Relaxed surfaces of Rh2Mo3O12 (Pbcn)

Miller indices refer to the conventional cell with roughly a = 12.8 Å, b = 9.2 Å, c = 9.3 Å. A slab's termination, or an adsorbate's site, needn't be the most stable one. Unless it was free, the lattice is the bulk crystal's, which may come from another functional.

A (100) slab with H2O added as an adsorbate (2 H, 12 Mo, 49 O and 8 Rh atoms), relaxed in r2SCAN+U with the first 20 atoms held:
71
Lattice="9.2676 0 0 0 9.3403 0 0 0 27.0267" pbc="T T F"
O 6.221 4.804 6.049
O 3.04 0.136 6.055
O 3.398 2.895 6.75
O 5.84 7.563 6.764
Mo 3.713 1.168 7.213
Mo 5.534 5.829 7.206
O 5.497 0.949 7.292
O 3.746 5.623 7.259
Rh 2.347 4.299 7.612
Rh 6.906 8.965 7.609
O 0.83 3.018 7.802
O 8.436 7.691 7.774
O 8.096 1.075 8.278
O 1.165 5.756 8.285
O 3.002 0.831 8.81
O 6.228 5.478 8.809
Mo 9.054 2.324 9.057
Mo 0.194 7.002 9.05
O 2.968 3.89 9.361
O 6.307 8.538 9.36
O 8.083 3.566 9.839
O 1.193 8.24 9.804
O 0.809 1.627 10.327
O 8.416 6.32 10.32
Rh 2.297 0.348 10.582
Rh 6.933 4.994 10.586
O 5.489 3.651 10.795
Mo 3.734 3.5 10.918
Mo 5.576 8.172 10.938
O 3.831 8.449 10.909
O 5.799 6.457 11.331
O 3.397 1.819 11.352
O 3.153 4.622 12.141
O 6.38 9.199 12.122
O 1.499 9.27 12.344
O 7.523 4.505 12.433
O 1.321 6.518 13.183
O 8.092 1.777 13.37
O 0.833 3.754 13.391
Mo 8.366 3.513 13.623
Mo 0.97 8.195 13.618
Rh 2.321 4.94 13.91
O 8.502 8.379 13.92
Rh 6.926 0.288 13.992
O 5.42 1.583 14.134
O 3.886 6.035 14.468
O 3.238 3.33 14.592
O 5.696 8.199 14.589
O 1.99 8.618 15.027
O 7.868 3.965 15.26
Mo 4.418 2.313 15.409
O 1.445 5.334 15.626
Mo 4.905 6.964 15.568
O 7.369 0.678 15.872
O 3.616 1.092 16.397
O 6.106 5.957 16.37
O 5.42 3.274 16.504
O 3.86 7.691 16.823
Rh 2.323 8.988 16.852
O 0.834 0.959 16.951
Rh 7.043 4.304 17.021
Mo 8.337 1.056 17.321
Mo 1.025 5.786 17.291
O 1.095 7.591 17.455
O 8.609 5.322 17.663
O 7.87 2.717 17.878
O 2.127 5.053 18.367
O 7.938 9.328 18.569
H 5.206 4.494 18.799
O 6.17 4.576 18.88
H 6.476 3.797 19.37

A (100) slab with H2O added as an adsorbate (2 H, 12 Mo, 49 O and 8 Rh atoms), relaxed in r2SCAN+U with the first 20 atoms held:
71
Lattice="9.2676 0 0 0 9.3403 0 0 0 27.0267" pbc="T T F"
O 6.221 4.804 6.049
O 3.04 0.136 6.055
O 3.398 2.895 6.75
O 5.84 7.563 6.764
Mo 3.713 1.168 7.213
Mo 5.534 5.829 7.206
O 5.497 0.949 7.292
O 3.746 5.623 7.259
Rh 2.347 4.299 7.612
Rh 6.906 8.965 7.609
O 0.83 3.018 7.802
O 8.436 7.691 7.774
O 8.096 1.075 8.278
O 1.165 5.756 8.285
O 3.002 0.831 8.81
O 6.228 5.478 8.809
Mo 9.054 2.324 9.057
Mo 0.194 7.002 9.05
O 2.968 3.89 9.361
O 6.307 8.538 9.36
O 8.065 3.556 9.834
O 1.229 8.232 9.753
O 0.799 1.604 10.324
O 8.423 6.31 10.322
Rh 2.302 0.33 10.561
Rh 6.928 4.996 10.582
O 5.437 3.701 10.854
O 3.872 8.477 10.921
Mo 3.681 3.52 10.953
Mo 5.615 8.194 10.966
O 5.816 6.472 11.333
O 3.365 1.827 11.355
O 3.037 4.592 12.2
O 1.462 9.104 12.233
O 6.429 9.169 12.197
O 7.563 4.497 12.395
O 0.782 3.713 13.588
O 1.387 6.506 13.579
O 7.893 1.881 13.716
Mo 8.299 3.597 13.71
Mo 1.084 8.254 13.703
Rh 6.911 0.195 14.136
Rh 2.35 4.816 14.074
O 8.644 8.524 14.071
O 5.259 1.255 14.308
O 3.976 5.84 14.546
O 3.258 3.153 14.605
O 5.855 7.944 14.608
O 2.325 9.037 14.749
O 7.743 4.388 15.221
Mo 4.407 2.202 15.542
Mo 4.877 6.893 15.638
O 1.693 4.966 15.956
O 7.232 0.468 16.077
O 0.817 1.098 16.518
O 5.529 3.211 16.463
O 0.822 7.673 16.487
O 3.613 1.165 16.74
O 5.943 5.95 16.687
O 3.739 7.733 16.709
Rh 2.247 9.067 16.69
Rh 7.063 4.352 16.999
Mo 8.455 1.092 17.233
Mo 0.915 6.008 17.18
O 8.531 5.483 17.642
O 8.049 2.789 17.662
O 1.865 6.114 18.597
O 8.542 0.15 18.663
O 2.06 8.966 18.773
H 2.194 8.021 18.992
H 1.113 9.139 18.971

A (100) slab (12 Mo, 48 O and 8 Rh atoms), relaxed in r2SCAN+U with the first 20 atoms held:
68
Lattice="9.2676 0 0 0 9.3403 0 0 0 27.0267" pbc="T T F"
O 6.221 4.804 6.049
O 3.04 0.136 6.055
O 3.398 2.895 6.75
O 5.84 7.563 6.764
Mo 3.713 1.168 7.213
Mo 5.534 5.829 7.206
O 5.497 0.949 7.292
O 3.746 5.623 7.259
Rh 2.347 4.299 7.612
Rh 6.906 8.965 7.609
O 0.83 3.018 7.802
O 8.436 7.691 7.774
O 8.096 1.075 8.278
O 1.165 5.756 8.285
O 3.002 0.831 8.81
O 6.228 5.478 8.809
Mo 9.054 2.324 9.057
Mo 0.194 7.002 9.05
O 2.968 3.89 9.361
O 6.307 8.538 9.36
O 8.068 3.559 9.832
O 1.222 8.231 9.771
O 0.796 1.604 10.328
O 8.423 6.313 10.321
Rh 2.303 0.333 10.57
Rh 6.931 4.998 10.582
O 5.449 3.695 10.845
Mo 3.692 3.523 10.948
O 3.867 8.475 10.919
Mo 5.611 8.192 10.96
O 5.818 6.472 11.335
O 3.368 1.833 11.359
O 3.065 4.618 12.181
O 6.432 9.187 12.166
O 1.514 9.122 12.278
O 7.573 4.521 12.394
O 0.806 3.72 13.546
O 1.395 6.527 13.59
O 7.906 1.898 13.677
Mo 8.322 3.61 13.696
Mo 1.081 8.264 13.729
O 8.636 8.525 14.045
Rh 6.916 0.218 14.098
Rh 2.364 4.827 14.054
O 5.262 1.267 14.283
O 5.873 7.955 14.548
O 3.28 3.17 14.569
O 3.978 5.858 14.561
O 2.318 9.101 14.79
O 7.781 4.394 15.212
Mo 4.438 2.242 15.518
Mo 4.923 6.915 15.616
O 1.688 4.941 15.916
O 7.237 0.515 16.022
O 5.561 3.257 16.415
O 0.935 7.671 16.516
O 0.827 1.06 16.647
O 3.637 1.232 16.744
O 6.011 5.99 16.651
O 3.832 7.81 16.687
Rh 2.311 9.106 16.678
Rh 7.107 4.375 16.993
Mo 0.972 5.978 17.185
Mo 8.408 1.089 17.262
O 8.028 2.8 17.698
O 8.574 5.485 17.657
O 8.278 0.13 18.648
O 1.955 5.945 18.558

A (100) slab with NH3 added as an adsorbate (3 H, 12 Mo, 1 N, 48 O and 8 Rh atoms), relaxed in r2SCAN+U with the first 20 atoms held:
72
Lattice="9.2676 0 0 0 9.3403 0 0 0 27.0267" pbc="T T F"
O 6.221 4.804 6.049
O 3.04 0.136 6.055
O 3.398 2.895 6.75
O 5.84 7.563 6.764
Mo 3.713 1.168 7.213
Mo 5.534 5.829 7.206
O 5.497 0.949 7.292
O 3.746 5.623 7.259
Rh 2.347 4.299 7.612
Rh 6.906 8.965 7.609
O 0.83 3.018 7.802
O 8.436 7.691 7.774
O 8.096 1.075 8.278
O 1.165 5.756 8.285
O 3.002 0.831 8.81
O 6.228 5.478 8.809
Mo 9.054 2.324 9.057
Mo 0.194 7.002 9.05
O 2.968 3.89 9.361
O 6.307 8.538 9.36
O 8.085 3.567 9.839
O 1.196 8.238 9.804
O 0.807 1.625 10.327
O 8.416 6.32 10.32
Rh 2.298 0.349 10.582
Rh 6.934 4.992 10.585
O 5.491 3.645 10.79
Mo 3.736 3.504 10.918
Mo 5.579 8.17 10.938
O 3.835 8.454 10.915
O 5.798 6.455 11.33
O 3.391 1.824 11.354
O 3.169 4.634 12.143
O 6.396 9.195 12.115
O 1.5 9.267 12.343
O 7.522 4.5 12.431
O 1.322 6.512 13.184
O 8.104 1.764 13.357
O 0.853 3.746 13.352
Mo 8.385 3.501 13.604
Mo 0.979 8.191 13.619
Rh 2.324 4.934 13.909
O 8.512 8.377 13.929
Rh 6.934 0.284 13.985
O 5.421 1.571 14.12
O 3.881 6.029 14.493
O 3.244 3.324 14.585
O 5.695 8.195 14.573
O 2.014 8.607 15.021
O 7.907 3.949 15.239
Mo 4.432 2.314 15.399
O 1.432 5.312 15.628
Mo 4.914 6.969 15.567
O 7.367 0.674 15.869
O 3.631 1.1 16.401
O 6.128 5.974 16.372
O 5.444 3.279 16.475
O 3.888 7.707 16.834
Rh 2.339 8.995 16.844
O 0.841 0.954 16.938
Rh 7.051 4.314 17.031
Mo 8.344 1.056 17.31
Mo 1.027 5.787 17.288
O 1.115 7.588 17.44
O 8.605 5.35 17.699
O 7.9 2.718 17.858
O 2.136 5.071 18.371
O 7.942 9.328 18.566
H 5.163 4.708 18.762
N 6.176 4.658 18.834
H 6.535 5.534 19.202
H 6.436 3.901 19.46

A (100) slab with NH3 added as an adsorbate (3 H, 12 Mo, 1 N, 48 O and 8 Rh atoms), relaxed in r2SCAN+U with the first 20 atoms held:
72
Lattice="9.2676 0 0 0 9.3403 0 0 0 27.0267" pbc="T T F"
O 6.221 4.804 6.049
O 3.04 0.136 6.055
O 3.398 2.895 6.75
O 5.84 7.563 6.764
Mo 3.713 1.168 7.213
Mo 5.534 5.829 7.206
O 5.497 0.949 7.292
O 3.746 5.623 7.259
Rh 2.347 4.299 7.612
Rh 6.906 8.965 7.609
O 0.83 3.018 7.802
O 8.436 7.691 7.774
O 8.096 1.075 8.278
O 1.165 5.756 8.285
O 3.002 0.831 8.81
O 6.228 5.478 8.809
Mo 9.054 2.324 9.057
Mo 0.194 7.002 9.05
O 2.968 3.89 9.361
O 6.307 8.538 9.36
O 8.085 3.569 9.835
O 1.185 8.243 9.809
O 0.811 1.632 10.329
O 8.418 6.32 10.321
Rh 2.299 0.346 10.579
Rh 6.939 4.993 10.585
O 5.494 3.65 10.797
Mo 3.74 3.496 10.915
Mo 5.564 8.164 10.931
O 3.817 8.426 10.884
O 3.41 1.811 11.345
O 5.801 6.455 11.331
O 3.157 4.61 12.145
O 6.329 9.2 12.131
O 7.551 4.515 12.426
O 1.528 9.264 12.351
O 1.33 6.503 13.185
O 8.108 1.756 13.294
O 0.858 3.734 13.404
Mo 8.384 3.488 13.598
Mo 0.971 8.182 13.607
O 8.491 8.35 13.846
Rh 2.335 4.936 13.916
Rh 6.95 0.29 13.971
O 5.46 1.599 14.153
O 3.894 6.062 14.434
O 3.275 3.347 14.619
O 5.729 8.217 14.638
O 1.926 8.612 15.055
O 7.872 3.908 15.229
Mo 4.441 2.306 15.425
O 1.474 5.339 15.646
Mo 4.914 6.959 15.559
O 7.502 0.701 15.816
O 3.644 1.059 16.387
O 6.09 5.923 16.366
O 5.446 3.227 16.547
O 3.858 7.658 16.821
Rh 2.341 8.979 16.866
Rh 7.048 4.294 17.039
O 0.894 0.977 17.051
Mo 8.376 1.059 17.322
Mo 1.028 5.793 17.303
O 1.112 7.591 17.491
O 8.594 5.365 17.659
O 7.919 2.716 17.873
O 2.101 5.05 18.404
O 7.901 9.305 18.53
H 5.198 4.701 18.788
N 6.213 4.655 18.849
H 6.572 5.537 19.204
H 6.484 3.902 19.475

A (100) slab (12 Mo, 48 O and 8 Rh atoms), relaxed in r2SCAN+U with the first 20 atoms held:
68
Lattice="9.2676 0 0 0 9.3403 0 0 0 27.0267" pbc="T T F"
O 6.221 4.804 6.049
O 3.04 0.136 6.055
O 3.398 2.895 6.75
O 5.84 7.563 6.764
Mo 3.713 1.168 7.213
Mo 5.534 5.829 7.206
O 5.497 0.949 7.292
O 3.746 5.623 7.259
Rh 2.347 4.299 7.612
Rh 6.906 8.965 7.609
O 0.83 3.018 7.802
O 8.436 7.691 7.774
O 8.096 1.075 8.278
O 1.165 5.756 8.285
O 3.002 0.831 8.81
O 6.228 5.478 8.809
Mo 9.054 2.324 9.057
Mo 0.194 7.002 9.05
O 2.968 3.89 9.361
O 6.307 8.538 9.36
O 8.072 3.569 9.819
O 1.171 8.249 9.819
O 0.813 1.642 10.337
O 8.418 6.319 10.315
Rh 2.299 0.343 10.583
Rh 6.946 5.005 10.58
O 5.477 3.692 10.845
O 3.794 8.394 10.846
Mo 3.723 3.5 10.925
Mo 5.543 8.165 10.924
O 3.425 1.803 11.337
O 5.817 6.464 11.338
O 3.066 4.58 12.146
O 6.24 9.224 12.14
O 7.666 4.563 12.38
O 1.567 9.242 12.375
O 8.081 1.794 13.202
O 1.202 6.47 13.163
Mo 8.365 3.499 13.593
O 0.852 3.702 13.627
Mo 0.913 8.164 13.597
O 8.432 8.38 13.726
Rh 6.94 0.341 13.945
Rh 2.318 5.008 13.935
O 5.461 1.66 14.158
O 3.79 6.31 14.23
O 3.425 3.559 14.704
O 5.789 8.262 14.705
O 1.723 8.536 15.137
O 7.654 3.899 15.173
Mo 4.437 2.327 15.449
Mo 4.837 7.003 15.484
O 7.608 0.827 15.732
O 1.561 5.486 15.691
O 3.511 1.059 16.235
O 5.833 5.768 16.236
O 5.482 3.029 16.697
O 3.809 7.675 16.769
Rh 7.001 4.3 16.915
Rh 2.292 8.973 16.893
O 0.888 0.977 17.157
Mo 8.371 1.17 17.304
O 8.395 5.612 17.313
Mo 0.912 5.845 17.309
O 1.188 7.592 17.719
O 8.037 2.889 17.786
O 7.758 0.123 18.48
O 1.652 4.846 18.457
